Relaxed structures: Fm-3m KF(100) on Pna21 CdP2(100)

2 cells of KF(100) on 1 of CdP2(100), with [010] along [001]; the film is strained by +2.4% and −2.0% in the plane and +0.2% along its normal. The learned potential PET-MAD placed the film on the substrate, for up to three pairs of terminations. DFT then relaxed up to 6 Å on each side of the interface, with the rest of the substrate held and the rest of the film rigid, and the same atoms of each slab alone.

The interface (8 Cd, 14 F, 14 K and 16 P atoms), relaxed in r2SCAN+rVV10:
52
Lattice="5.1701 0 0 0 5.4024 0 0 0 50.4" pbc="T T F"
P 4.522 2.498 7.105
Cd 2.795 0.645 7.391
P 3.411 3.843 8.398
P 0.71 1.497 8.55
P 1.788 3.017 9.656
Cd 0.014 4.845 9.996
Cd 2.588 2.16 11.89
P 4.375 0.318 12.225
P 3.357 4.176 13.348
P 0.772 1.226 13.473
P 1.79 5.085 14.596
Cd 0.003 3.242 14.931
Cd 2.588 0.541 16.849
P 4.375 2.384 17.184
P 3.357 3.927 18.308
P 0.772 1.475 18.432
P 1.79 3.019 19.556
Cd 0.003 4.861 19.891
Cd 2.575 2.155 21.809
P 4.368 0.328 22.135
P 3.303 4.2 23.248
P 0.776 1.21 23.42
Cd 0.113 3.361 24.624
P 1.922 5.226 24.631
F 4.899 3.249 26.968
K 4.861 0.581 27.207
K 2.326 3.308 27.392
F 2.288 0.676 27.696
F 4.87 0.571 30.014
K 4.883 3.273 29.992
K 2.286 0.593 30.131
F 2.296 3.302 30.055
F 2.291 0.583 32.699
K 4.876 0.583 32.699
K 2.291 3.284 32.699
F 4.876 3.284 32.699
K 2.291 0.583 35.343
F 4.876 0.583 35.343
F 2.291 3.284 35.343
K 4.876 3.284 35.343
F 2.291 0.583 37.988
K 4.876 0.583 37.988
K 2.291 3.284 37.988
F 4.876 3.284 37.988
K 2.299 0.591 40.633
F 4.88 0.585 40.644
F 2.295 3.287 40.644
K 4.884 3.292 40.633
F 2.289 0.581 43.258
K 4.875 0.584 43.28
K 2.29 3.285 43.28
F 4.874 3.282 43.258

The strained slab of Fm-3m KF(100) alone (14 F and 14 K atoms), relaxed in r2SCAN+rVV10:
28
Lattice="5.1701 0 0 0 5.4024 0 0 0 30.24" pbc="T T F"
F 2.284 0.586 7.201
K 4.869 0.587 7.183
K 2.284 3.288 7.183
F 4.869 3.287 7.201
K 2.285 0.587 9.833
F 4.869 0.587 9.825
F 2.284 3.288 9.825
K 4.87 3.288 9.833
F 2.285 0.586 12.476
K 4.87 0.586 12.476
K 2.285 3.287 12.476
F 4.87 3.287 12.476
K 2.285 0.586 15.12
F 4.87 0.586 15.12
F 2.285 3.287 15.12
K 4.87 3.287 15.12
F 2.285 0.586 17.765
K 4.87 0.586 17.765
K 2.285 3.287 17.765
F 4.87 3.287 17.765
K 2.293 0.594 20.41
F 4.874 0.588 20.421
F 2.289 3.289 20.421
K 4.878 3.295 20.41
F 2.283 0.584 23.035
F 4.868 3.285 23.035
K 4.869 0.587 23.057
K 2.284 3.288 23.057
